Relaxed crystal structures

K2AgTaS4 (Fddd), relaxed in r2SCAN+rVV10:
{"group": "Fddd", "origin": 2, "cell": {"a": 5.91, "b": 13.066, "c": 22.343}, "sites": [["K", "16g", 0.125, 0.125, 0.4432], ["Ag", "8a", 0.125, 0.125, 0.125], ["Ta", "8b", 0.125, 0.125, 0.625], ["S", "32h", 0.0888, 0.2704, 0.9343]]}

BaTbAgS3 (C2/m), relaxed in r2SCAN+rVV10:
{"group": "C2/m", "cell": {"a": 17.487, "b": 4.051, "c": 8.524, "beta": 102.94}, "sites": [["Ag", "4i", 0.0198, 0, 0.7101], ["Ba", "4i", 0.365, 0, 0.9289], ["Tb", "4i", 0.3363, 0, 0.4175], ["S", "2a", 0, 0, 0], ["S", "2d", 0, 0.5, 0.5], ["S", "4i", 0.1736, 0, 0.3684], ["S", "4i", 0.1767, 0, 0.8059]]}

NaAg2SbS4 (P3221), relaxed in r2SCAN+rVV10:
{"group": "P3_221", "cell": {"a": 6.594, "c": 15.648}, "sites": [["Na", "3a", 0.4787, 0, "2/3"], ["Ag", "6c", 0.1809, 0.4127, 0.558], ["Sb", "3b", 0.2028, 0, "1/6"], ["S", "6c", 0.0568, 0.4321, 0.9558], ["S", "6c", 0.1644, 0.8273, 0.5235]]}

KAg2SbS4 (P3221), relaxed in r2SCAN+rVV10:
{"group": "P3_221", "cell": {"a": 6.583, "c": 16.403}, "sites": [["K", "3a", 0.4495, 0, "2/3"], ["Ag", "6c", 0.0987, 0.3796, 0.5703], ["Sb", "3b", 0.2797, 0, "1/6"], ["S", "6c", 0.0175, 0.496, 0.9497], ["S", "6c", 0.0952, 0.7575, 0.5079]]}
